Relaxed structures: In0.8125Al0.1875As0.75Sb0.25/InAs on InAs(001)

Each layer is strained to the substrate's lattice, and an alloy is one quasirandom cell.

Bulk In0.8125Al0.1875As0.75Sb0.25, strained in its (001) plane (3 Al, 12 As, 13 In and 4 Sb atoms), relaxed in r2SCAN+rVV10:
32
Lattice="8.6069 0 0 0 8.6069 0 0 0 12.2935" pbc="T T T"
In 0.002 4.295 0.581
Al 4.305 4.305 0.606
Al 4.314 0.002 0.79
In 8.592 0.013 0.775
As 2.239 0.018 2.187
As 6.361 0.019 2.184
Sb 2.233 4.28 2.226
Sb 6.376 4.28 2.225
In 2.112 6.558 3.809
In 6.489 6.571 3.787
In 2.196 2.039 3.893
In 6.41 2.025 3.874
As 8.592 2.102 5.357
As 8.589 6.51 5.356
As 4.317 1.992 5.49
Sb 4.314 6.582 5.492
In 8.522 4.305 6.832
In 4.391 4.2 6.914
In 8.604 0.007 6.965
Al 4.307 0.092 7.054
As 2.247 0.025 8.417
As 6.361 0.021 8.418
Sb 2.14 4.296 8.505
As 6.467 4.292 8.503
In 6.413 2.119 10.011
In 6.398 6.495 9.987
In 2.198 2.036 10.096
In 2.213 6.585 10.07
As 8.588 2.085 11.474
As 8.59 6.524 11.469
As 4.325 2.105 11.675
As 4.325 6.507 11.674

A superlattice of the two layers (5 Al, 41 As, 43 In and 7 Sb atoms), relaxed in r2SCAN:
96
Lattice="8.6069 0 0 0 8.6069 0 0 0 36.6988" pbc="T T T"
Al 4.3 4.298 0.625
In 8.605 4.272 0.636
In 0.013 0.023 0.742
Al 4.291 0 0.784
As 6.369 0.022 2.145
As 2.236 0.02 2.197
Sb 6.362 4.273 2.248
Sb 2.24 4.273 2.252
In 2.111 6.56 3.814
In 6.487 6.586 3.772
In 2.197 2.033 3.908
In 6.408 2.005 3.87
As 8.584 6.513 5.349
As 8.588 2.099 5.358
As 4.322 1.986 5.492
Sb 4.319 6.583 5.486
In 8.517 4.307 6.825
In 4.395 4.198 6.909
In 8.604 0.005 6.961
Al 4.308 0.088 7.048
As 2.25 0.025 8.405
As 6.359 0.02 8.407
Sb 2.14 4.299 8.498
As 6.467 4.294 8.498
In 6.41 2.116 9.997
In 6.397 6.501 9.975
In 2.205 2.033 10.085
In 2.218 6.593 10.061
As 8.588 2.072 11.45
As 8.589 6.543 11.448
As 4.331 2.106 11.668
As 4.33 6.516 11.666
In 0.005 4.298 12.815
Al 4.309 4.312 12.88
Al 4.325 0.007 13.086
In 8.579 0.018 13.069
As 2.24 0.027 14.464
As 6.361 0.026 14.513
Sb 2.22 4.289 14.466
Sb 6.397 4.289 14.47
In 2.186 2.062 16.146
In 6.511 6.541 16.08
In 2.098 6.555 16.06
In 6.423 2.076 16.166
As 0.006 2.118 17.645
As 4.299 2.114 17.727
As 0.007 6.493 17.651
Sb 4.299 6.486 17.73
In 0.002 0.007 19.226
In 0.005 4.299 19.155
In 4.299 4.212 19.3
In 4.302 0.085 19.374
As 2.112 0.017 20.812
As 6.495 0.017 20.807
As 2.113 4.282 20.763
As 6.493 4.282 20.754
In 2.117 2.163 22.328
In 6.489 2.163 22.324
In 2.143 6.441 22.288
In 6.464 6.44 22.283
As 4.304 2.157 23.808
As 4.304 6.448 23.802
As 8.605 6.448 23.82
As 8.605 2.158 23.873
In 4.303 4.303 25.339
In 4.303 8.605 25.329
In -0.001 4.317 25.364
In 8.606 8.592 25.353
As 2.155 4.305 26.867
As 6.451 4.305 26.867
As 2.154 8.602 26.864
As 6.451 8.602 26.864
In 2.145 2.152 28.384
In 6.46 2.152 28.383
In 2.146 6.452 28.388
In 6.459 6.452 28.387
As 4.303 2.156 29.89
As 8.605 2.156 29.921
As 4.303 6.445 29.888
As 8.605 6.446 29.921
In 4.304 4.304 31.414
In 4.303 8.601 31.384
In 8.604 8.604 31.437
In 8.603 4.302 31.465
As 2.177 8.598 32.92
As 6.426 8.598 32.924
As 2.177 4.306 32.961
As 6.427 4.305 32.97
In 2.208 2.129 34.448
In 6.395 2.126 34.457
In 2.195 6.471 34.469
In 6.407 6.474 34.478
As 0.002 2.117 35.861
As 0.002 6.479 35.917
As 4.296 2.113 36.087
As 4.296 6.488 36.097
